Relaxed surfaces of GeGa3Zr4 (Pmma)

Miller indices refer to the conventional cell with roughly a = 3.8 Å, b = 3.9 Å, c = 20.4 Å. A slab's termination, or an adsorbate's site, needn't be the most stable one. Unless it was free, the lattice is the bulk crystal's, which may come from another functional.

A (001) slab (6 Ga, 2 Ge and 8 Zr atoms), relaxed in r2SCAN:
16
Lattice="3.8359 0 0 0 3.9062 0 0 0 33.5883" pbc="T T F"
Ge 2.877 0 7.514
Zr 0.959 1.953 7.971
Zr 2.877 0 10.267
Ga 0.959 1.953 10.827
Ga 2.877 1.953 12.508
Zr 0.959 0 13.146
Zr 2.877 1.953 15.319
Ga 0.959 0 15.976
Ga 2.877 0 17.612
Zr 0.959 1.953 18.27
Zr 2.877 0 20.442
Ga 0.959 1.953 21.08
Ga 2.877 1.953 22.761
Zr 0.959 0 23.322
Zr 2.877 1.953 25.617
Ge 0.959 0 26.075

A (001) slab with Ga2Ge2Zr4 beyond the crystal's formula (14 Ga, 6 Ge and 20 Zr atoms), relaxed in r2SCAN:
40
Lattice="3.9062 0 0 0 7.6718 0 0 0 38.2697" pbc="T T F"
Ge 0 2.878 7.631
Zr 1.953 1.004 7.728
Zr 1.953 4.753 7.728
Ga 0 6.714 7.905
Ge 0 0.944 9.827
Ge 0 4.812 9.827
Zr 1.953 2.878 10.317
Zr 1.953 6.714 10.381
Zr 0 0.956 12.592
Zr 0 4.799 12.592
Ga 1.953 2.877 13.178
Ga 1.953 6.714 13.197
Ga 1.953 4.791 14.849
Ga 1.953 0.964 14.851
Zr 0 2.879 15.493
Zr 0 6.712 15.49
Zr 1.953 0.958 17.663
Zr 1.953 4.797 17.661
Ga 0 2.877 18.315
Ga 0 6.713 18.316
Ga 0 0.959 19.953
Ga 0 4.795 19.955
Zr 1.953 2.875 20.609
Zr 1.953 6.714 20.607
Zr 0 0.96 22.78
Zr 0 4.793 22.777
Ga 1.953 2.88 23.42
Ga 1.953 6.708 23.419
Ga 1.953 0.958 25.073
Ga 1.953 4.794 25.092
Zr 0 2.873 25.677
Zr 0 6.715 25.678
Zr 1.953 0.958 27.888
Zr 1.953 4.794 27.952
Ge 0 2.86 28.443
Ge 0 6.728 28.442
Ga 0 0.958 30.364
Zr 1.953 2.919 30.542
Zr 1.953 6.668 30.542
Ge 0 4.794 30.639

A (001) slab with Ga6Zr6 beyond the crystal's formula (12 Ga, 2 Ge and 14 Zr atoms), relaxed in r2SCAN:
28
Lattice="3.8359 0 0 0 3.9062 0 0 0 48.5076" pbc="T T F"
Zr 2.877 0 7.676
Ga 0.959 1.953 8.025
Ga 2.877 1.953 9.785
Zr 0.959 0 10.381
Zr 2.877 1.953 12.586
Ga 0.959 0 13.23
Ga 2.877 0 14.87
Zr 0.959 1.953 15.528
Zr 2.877 0 17.694
Ga 0.959 1.953 18.342
Ga 2.877 1.953 19.996
Zr 0.959 0 20.609
Zr 2.877 1.953 22.815
Ge 0.959 0 23.35
Ge 2.877 0 25.157
Zr 0.959 1.953 25.693
Zr 2.877 0 27.898
Ga 0.959 1.953 28.512
Ga 2.877 1.953 30.166
Zr 0.959 0 30.814
Zr 2.877 1.953 32.979
Ga 0.959 0 33.638
Ga 2.877 0 35.278
Zr 0.959 1.953 35.922
Zr 2.877 0 38.126
Ga 0.959 1.953 38.722
Ga 2.877 1.953 40.483
Zr 0.959 0 40.832

A (001) slab with Ga8Zr4 beyond the crystal's formula (14 Ga, 2 Ge and 12 Zr atoms), relaxed in r2SCAN:
28
Lattice="3.8359 0 0 0 3.9062 0 0 0 48.5076" pbc="T T F"
Ga 2.877 0 7.861
Ga 0.959 1.953 7.869
Ga 2.877 1.953 9.856
Zr 0.959 0 10.372
Zr 2.877 1.953 12.61
Ga 0.959 0 13.231
Ga 2.877 0 14.877
Zr 0.959 1.953 15.523
Zr 2.877 0 17.699
Ga 0.959 1.953 18.341
Ga 2.877 1.953 19.997
Zr 0.959 0 20.609
Zr 2.877 1.953 22.816
Ge 0.959 0 23.35
Ge 2.877 0 25.157
Zr 0.959 1.953 25.692
Zr 2.877 0 27.898
Ga 0.959 1.953 28.51
Ga 2.877 1.953 30.167
Zr 0.959 0 30.808
Zr 2.877 1.953 32.984
Ga 0.959 0 33.631
Ga 2.877 0 35.277
Zr 0.959 1.953 35.898
Zr 2.877 0 38.136
Ga 0.959 1.953 38.651
Ga 0.959 0 40.647
Ga 2.877 1.953 40.638
